Relaxed structures: Hf3N

In Hf3N, one Hf atom in 24 was replaced by Ti or Zr. All runs used one cell of 32 atoms, in which the atoms and the lattice relaxed.

Hf3N (R-3c), relaxed in HSE06:
{"group": "R-3c", "cell": {"a": 5.571, "c": 15.58}, "sites": [["Hf", "18e", 0, 0.3465, 0.75], ["N", "6b", 0, 0, 0]]}

Ti substituting for Hf in Hf3N (R-3c), 1 in 24, relaxed in r2SCAN:
32
Lattice="0 6.3782 5.1544 -5.562 3.2025 -5.171 -5.562 -3.2025 5.171" pbc="T T T"
Hf -4.613 1.56 -1.285
Hf -7.485 3.185 -1.293
Hf -4.608 4.851 -1.294
N -5.575 0.042 0.024
N -8.342 4.771 -0.006
N -2.783 4.794 -0.006
Hf -3.744 -0.052 1.29
Hf -9.299 -0.03 1.286
Ti -6.338 1.595 1.289
Hf -0.861 1.595 1.289
Hf -9.299 3.219 1.291
Hf -3.744 3.241 1.287
Hf -6.518 4.703 1.278
Hf -3.639 6.394 1.284
Hf -6.517 8.03 1.282
N -8.342 -1.582 2.583
N -5.575 3.147 2.553
N -0.005 3.192 2.577
Hf -7.384 3.12 3.847
Hf -4.608 -1.662 3.871
Hf -7.485 0.005 3.87
Hf -4.613 1.629 3.862
Hf -1.828 3.128 3.866
Hf -10.261 4.784 3.866
Hf -4.719 4.784 3.866
Hf -7.384 6.447 3.884
Hf -1.828 6.44 3.865
N -0.005 6.375 5.154
Hf -6.517 1.537 6.449
Hf -3.639 3.174 6.447
Hf -6.518 4.864 6.454
N -2.783 4.773 7.738

Ti substituting for Hf in Hf3N (R-3c), 1 in 24, relaxed in PBEsol:
32
Lattice="0 6.3291 5.1111 -5.5191 3.1793 -5.1295 -5.5191 -3.1793 5.1295" pbc="T T T"
Hf -4.58 1.553 -1.273
Hf -7.419 3.161 -1.282
Hf -4.576 4.81 -1.284
N -5.532 0.043 0.026
N -8.279 4.737 -0.008
N -2.762 4.758 -0.007
Hf -9.223 -0.025 1.277
Hf -3.711 -0.048 1.279
Ti -6.294 1.582 1.278
Hf -0.861 1.582 1.278
Hf -9.223 3.189 1.279
Hf -3.711 3.212 1.276
Hf -6.466 4.672 1.265
Hf -3.618 6.346 1.272
Hf -6.463 7.963 1.27
N -5.532 3.121 2.53
N -8.279 -1.573 2.564
N -0.005 3.168 2.554
Hf -4.576 -1.646 3.84
Hf -7.419 0.004 3.838
Hf -4.58 1.611 3.829
Hf -7.331 3.101 3.814
Hf -1.817 3.109 3.834
Hf -10.174 4.747 3.833
Hf -4.68 4.747 3.833
Hf -1.817 6.385 3.833
Hf -7.331 6.393 3.853
N -0.005 6.326 5.112
Hf -6.463 1.53 6.397
Hf -3.618 3.148 6.395
Hf -6.466 4.822 6.401
N -2.762 4.736 7.674

Ti substituting for Hf in Hf3N (R-3c), 1 in 24, relaxed in HSE06:
32
Lattice="0 6.382 5.166 -5.573 3.2074 -5.1864 -5.573 -3.2074 5.1864" pbc="T T T"
Hf -4.62 1.56 -1.29
Hf -7.508 3.187 -1.298
Hf -4.614 4.862 -1.299
N -5.59 0.052 0.029
N -8.357 4.775 -0.007
N -2.79 4.797 -0.008
Hf -3.755 -0.055 1.292
Hf -9.319 -0.034 1.289
Ti -6.332 1.596 1.291
Hf -0.854 1.596 1.291
Hf -9.319 3.225 1.294
Hf -3.755 3.246 1.291
Hf -6.535 4.7 1.278
Hf -3.638 6.398 1.286
Hf -6.533 8.044 1.284
N -8.357 -1.584 2.59
N -5.59 3.14 2.554
N -0.005 3.194 2.584
Hf -4.614 -1.671 3.882
Hf -7.508 0.004 3.881
Hf -4.62 1.631 3.873
Hf -7.396 3.116 3.858
Hf -1.829 3.123 3.873
Hf -10.289 4.787 3.874
Hf -4.739 4.787 3.874
Hf -7.396 6.457 3.891
Hf -1.829 6.45 3.876
N -0.005 6.379 5.165
Hf -6.533 1.529 6.465
Hf -3.638 3.175 6.463
Hf -6.535 4.873 6.471
N -2.79 4.776 7.757

Zr substituting for Hf in Hf3N (R-3c), 1 in 24, relaxed in r2SCAN:
32
Lattice="0 6.4359 5.1865 -5.562 3.212 -5.1791 -5.562 -3.212 5.1791" pbc="T T T"
N -8.342 1.606 -2.589
Hf -4.6 1.543 -1.298
Hf -7.485 3.221 -1.3
Hf -4.601 4.877 -1.292
N -0.001 0.001 -0.001
Hf -9.311 -0.066 1.296
Hf -3.742 -0.058 1.295
Zr -6.435 1.609 1.297
Hf -0.862 1.609 1.297
Hf -9.311 3.284 1.297
Hf -3.742 3.276 1.298
Hf -6.521 4.772 1.302
Hf -3.642 6.432 1.298
Hf -6.525 8.099 1.299
N -5.554 3.232 2.605
N -0.001 3.217 2.594
N -2.781 8.041 2.596
Hf -4.601 -1.659 3.886
Hf -7.485 -0.003 3.893
Hf -4.6 1.675 3.891
Hf -7.381 3.162 3.891
Hf -1.819 3.161 3.892
Hf -10.264 4.827 3.89
Hf -4.691 4.827 3.89
Hf -7.381 6.492 3.889
Hf -1.819 6.493 3.888
N -8.342 1.612 5.183
N -2.781 1.613 5.183
N -5.554 6.422 5.175
Hf -6.525 1.555 6.481
Hf -3.642 3.222 6.482
Hf -6.521 4.882 6.478

Zr substituting for Hf in Hf3N (R-3c), 1 in 24, relaxed in PBEsol:
32
Lattice="0 6.3845 5.1426 -5.5207 3.1869 -5.1359 -5.5207 -3.1869 5.1359" pbc="T T T"
N -2.76 1.593 -2.569
Hf -4.569 1.537 -1.287
Hf -7.423 3.195 -1.289
Hf -4.57 4.833 -1.282
N -0.001 0.001 -0.001
N -2.76 4.786 0.003
Hf -9.238 -0.059 1.285
Hf -3.711 -0.052 1.284
Zr -6.391 1.596 1.286
Hf -0.861 1.596 1.286
Hf -3.711 3.244 1.287
Hf -9.238 3.251 1.287
Hf -6.469 4.738 1.29
Hf -3.621 6.381 1.287
Hf -6.473 8.029 1.288
N -2.76 -1.594 2.568
N -5.514 3.203 2.581
N -0.001 3.191 2.573
Hf -4.57 -1.641 3.853
Hf -7.423 -0.002 3.86
Hf -4.569 1.655 3.858
Hf -7.329 3.142 3.858
Hf -1.809 3.141 3.858
Hf -10.182 4.788 3.857
Hf -4.651 4.788 3.857
Hf -7.329 6.434 3.856
Hf -1.809 6.436 3.856
N -2.76 1.599 5.14
N -5.514 6.374 5.133
Hf -6.473 1.547 6.426
Hf -3.621 3.196 6.427
Hf -6.469 4.839 6.423

Zr substituting for Hf in Hf3N (R-3c), 1 in 24, relaxed in HSE06:
32
Lattice="0 6.4432 5.2 -5.5708 3.2169 -5.1941 -5.5708 -3.2169 5.1941" pbc="T T T"
N -8.354 1.608 -2.597
N -2.786 1.609 -2.598
Hf -4.604 1.541 -1.3
Hf -7.503 3.224 -1.303
Hf -4.606 4.889 -1.296
N -0.001 0.001 -0.001
Hf -9.328 -0.069 1.299
Hf -3.751 -0.064 1.3
Zr -6.434 1.611 1.3
Hf -0.856 1.611 1.3
Hf -9.328 3.291 1.301
Hf -3.751 3.285 1.3
Hf -6.535 4.77 1.303
Hf -3.641 6.44 1.301
Hf -6.538 8.115 1.301
N -5.564 3.231 2.609
N -0.001 3.221 2.601
Hf -4.606 -1.668 3.896
Hf -7.503 -0.002 3.903
Hf -4.604 1.681 3.9
Hf -7.39 3.159 3.9
Hf -1.819 3.159 3.902
Hf -10.287 4.832 3.9
Hf -4.708 4.832 3.9
Hf -7.39 6.506 3.9
Hf -1.819 6.506 3.898
N -8.354 1.614 5.197
N -2.786 1.613 5.198
N -5.564 6.434 5.191
Hf -6.538 1.55 6.499
Hf -3.641 3.224 6.499
Hf -6.535 4.895 6.497
